Relaxed surfaces of CsTe2La8As5Au2Ge2 (P-3m1)

Miller indices refer to the conventional cell with roughly a = 4.5 Å, c = 34.8 Å. A slab's termination, or an adsorbate's site, needn't be the most stable one. Unless it was free, the lattice is the bulk crystal's, which may come from another functional.

A (0001) slab with Cs2La2Te4 beyond the crystal's formula (10 As, 4 Au, 4 Cs, 4 Ge, 18 La and 8 Te atoms), relaxed in r2SCAN+rVV10:
48
Lattice="4.469 0 0 0 7.7405 0 0 0 61.1051" pbc="T T F"
La 2.234 6.618 8.701
Te 0 4.954 9.858
Te 2.234 1.367 10.084
Cs 2.234 3.881 12.809
Cs 0 7.729 12.785
Te 0 2.58 15.524
Te 2.234 6.449 15.538
La 2.234 1.29 17.41
La 0 5.159 17.414
As 0 0.001 19.174
As 2.234 3.868 19.176
La 0 2.579 20.897
La 2.234 6.45 20.897
As 2.234 1.289 22.674
As 0 5.16 22.672
La 2.234 3.869 24.358
La 0 7.739 24.359
Au 2.234 1.289 25.965
Au 0 5.159 25.965
Ge 0 2.579 26.648
Ge 2.234 6.45 26.648
La 2.234 1.29 28.824
La 0 5.16 28.824
As 0 0 30.553
As 2.234 3.87 30.553
La 0 2.58 32.281
La 2.234 6.45 32.281
Ge 2.234 1.291 34.457
Ge 0 5.161 34.457
Au 0 2.581 35.14
Au 2.234 6.451 35.14
La 0 0.001 36.746
La 2.234 3.871 36.747
As 0 2.581 38.433
As 2.234 6.452 38.432
La 2.234 1.29 40.208
La 0 5.162 40.208
As 0 -0.001 41.932
As 2.234 3.872 41.929
La 0 2.582 43.692
La 2.234 6.45 43.695
Te 2.234 1.291 45.567
Te 0 5.16 45.581
Cs 0 0.011 48.32
Cs 2.234 3.859 48.296
Te 2.234 6.373 51.021
Te 0 2.786 51.247
La 2.234 1.122 52.404

A (0001) slab with Cs2Te4 beyond the crystal's formula (10 As, 4 Au, 4 Cs, 4 Ge, 16 La and 8 Te atoms), relaxed in r2SCAN+rVV10:
46
Lattice="4.469 0 0 0 7.7405 0 0 0 57.344" pbc="T T F"
Te 0 4.973 8.032
Te 2.234 6.614 8.059
Cs 2.234 3.924 11.029
Cs 0 7.71 11.034
Te 0 2.579 13.632
Te 2.234 6.45 13.648
La 2.234 1.294 15.564
La 0 5.158 15.569
As 0 0 17.279
As 2.234 3.869 17.281
La 0 2.579 19.032
La 2.234 6.451 19.031
As 2.234 1.29 20.785
As 0 5.16 20.784
La 2.234 3.87 22.479
La 0 7.74 22.479
Au 2.234 1.29 24.085
Au 0 5.16 24.085
Ge 0 2.581 24.766
Ge 2.234 6.451 24.766
La 2.234 1.291 26.944
La 0 5.161 26.944
As 0 0 28.672
As 2.234 3.87 28.672
La 0 2.58 30.4
La 2.234 6.45 30.4
Ge 2.234 1.29 32.578
Ge 0 5.16 32.578
Au 0 2.58 33.259
Au 2.234 6.451 33.259
La 0 0.001 34.865
La 2.234 3.871 34.865
As 0 2.58 36.56
As 2.234 6.451 36.56
La 2.234 1.291 38.312
La 0 5.16 38.313
As 0 0.001 40.063
As 2.234 3.871 40.065
La 0 2.577 41.78
La 2.234 6.452 41.775
Te 2.234 1.291 43.712
Te 0 5.161 43.696
Cs 2.234 3.901 46.31
Cs 0 7.686 46.315
Te 0 4.997 49.285
Te 2.234 6.638 49.312

A (0001) slab (10 As, 4 Au, 2 Cs, 4 Ge, 16 La and 4 Te atoms), relaxed in r2SCAN+rVV10:
40
Lattice="4.469 0 0 0 7.7405 0 0 0 51.8817" pbc="T T F"
Cs 0 7.73 8.561
Te 0 2.616 10.908
Te 2.234 6.398 10.934
La 2.234 1.299 12.784
La 0 5.137 12.829
As 2.234 3.861 14.575
As 0 7.736 14.565
La 0 2.567 16.295
La 2.234 6.449 16.289
As 2.234 1.283 18.067
As 0 5.154 18.065
La 2.234 3.865 19.749
La 0 7.732 19.752
Au 2.234 1.285 21.354
Au 0 5.152 21.356
Ge 0 2.575 22.04
Ge 2.234 6.446 22.04
La 2.234 1.29 24.212
La 0 5.16 24.214
As 0 0 25.941
As 2.234 3.87 25.941
La 0 2.58 27.669
La 2.234 6.451 27.668
Ge 2.234 1.295 29.842
Ge 0 5.165 29.842
Au 0 2.586 30.528
Au 2.234 6.459 30.525
La 0 0.005 32.132
La 2.234 3.879 32.13
As 0 2.587 33.814
As 2.234 6.457 33.817
La 2.234 1.303 35.587
La 0 5.162 35.593
As 0 0.01 37.307
As 2.234 3.875 37.317
La 0 2.571 39.097
La 2.234 6.474 39.053
Te 0 5.212 40.948
Te 2.234 1.255 40.974
Cs 2.234 3.881 43.321
